Relaxed surfaces of MoSi2 (I4/mmm)

Miller indices refer to the conventional cell with roughly a = 3.2 Å, c = 7.8 Å. A slab's termination, or an adsorbate's site, needn't be the most stable one. Unless it was free, the lattice is the bulk crystal's, which may come from another functional.

A (001) slab (2 Mo and 4 Si atoms), relaxed in RPBE:
6
Lattice="3.2309 0 0 0 3.2309 0 0 0 21.1386" pbc="T T F"
Si 0 0 7.398
Mo 1.615 1.615 8.626
Si 0 0 9.933
Si 1.615 1.615 11.206
Mo 0 0 12.513
Si 1.615 1.615 13.741

A (001) slab with CO added as an adsorbate (1 C, 8 Mo, 1 O and 16 Si atoms), relaxed in RPBE with the first 12 atoms held:
26
Lattice="6.4618 0 0 0 6.4618 0 0 0 21.1386" pbc="T T F"
Si 0 0 6.148
Si 3.231 0 6.148
Si 0 3.231 6.148
Si 3.231 3.231 6.148
Mo 1.615 1.615 7.376
Mo 4.846 1.615 7.376
Mo 1.615 4.846 7.376
Mo 4.846 4.846 7.376
Si 0 0 8.683
Si 3.231 0 8.683
Si 0 3.231 8.683
Si 3.231 3.231 8.683
Si 1.623 1.616 9.969
Si 4.838 1.616 9.969
Si 1.657 4.846 9.967
Si 4.805 4.846 9.967
Mo 0 3.25 11.217
Mo 0 6.444 11.217
Mo 3.231 0.041 11.322
Mo 3.231 3.191 11.322
Si 1.622 4.847 12.475
Si 4.84 4.847 12.475
Si 1.412 1.616 12.614
Si 5.05 1.616 12.614
C 0 1.614 14.15
O 0 1.614 15.339

A (001) slab with CO added as an adsorbate (1 C, 8 Mo, 1 O and 16 Si atoms), relaxed in RPBE with the first 12 atoms held:
26
Lattice="6.4618 0 0 0 6.4618 0 0 0 21.1386" pbc="T T F"
Si 0 0 6.148
Si 3.231 0 6.148
Si 0 3.231 6.148
Si 3.231 3.231 6.148
Mo 1.615 1.615 7.376
Mo 4.846 1.615 7.376
Mo 1.615 4.846 7.376
Mo 4.846 4.846 7.376
Si 0 0 8.683
Si 3.231 0 8.683
Si 0 3.231 8.683
Si 3.231 3.231 8.683
Si 1.616 1.615 9.915
Si 4.847 1.615 9.959
Si 1.615 4.846 9.959
Si 4.847 4.846 9.961
Mo 0.019 0.019 11.274
Mo 3.212 0.018 11.273
Mo 0.019 3.212 11.275
Mo 3.212 3.212 11.274
Si 1.617 1.614 12.487
Si 4.843 1.615 12.502
Si 1.616 4.849 12.502
Si 4.847 4.846 12.482
C 1.635 1.596 14.366
O 1.64 1.59 15.525

A (001) slab with CO added as an adsorbate (1 C, 8 Mo, 1 O and 16 Si atoms), relaxed in RPBE with the first 12 atoms held:
26
Lattice="6.4618 0 0 0 6.4618 0 0 0 21.1386" pbc="T T F"
Si 0 0 6.148
Si 3.231 0 6.148
Si 0 3.231 6.148
Si 3.231 3.231 6.148
Mo 1.615 1.615 7.376
Mo 4.846 1.615 7.376
Mo 1.615 4.846 7.376
Mo 4.846 4.846 7.376
Si 0 0 8.683
Si 3.231 0 8.683
Si 0 3.231 8.683
Si 3.231 3.231 8.683
Si 1.615 1.626 9.937
Si 4.846 1.601 9.984
Si 1.615 4.835 9.983
Si 4.846 4.861 9.958
Mo 0.006 3.229 11.292
Mo 3.225 3.23 11.292
Mo 0.033 6.454 11.289
Mo 3.196 6.454 11.288
Si 4.846 1.659 12.543
Si 4.846 4.818 12.487
Si 1.615 1.825 12.574
Si 1.616 4.568 12.687
C 1.612 6.358 12.951
O 1.613 0.858 14.003
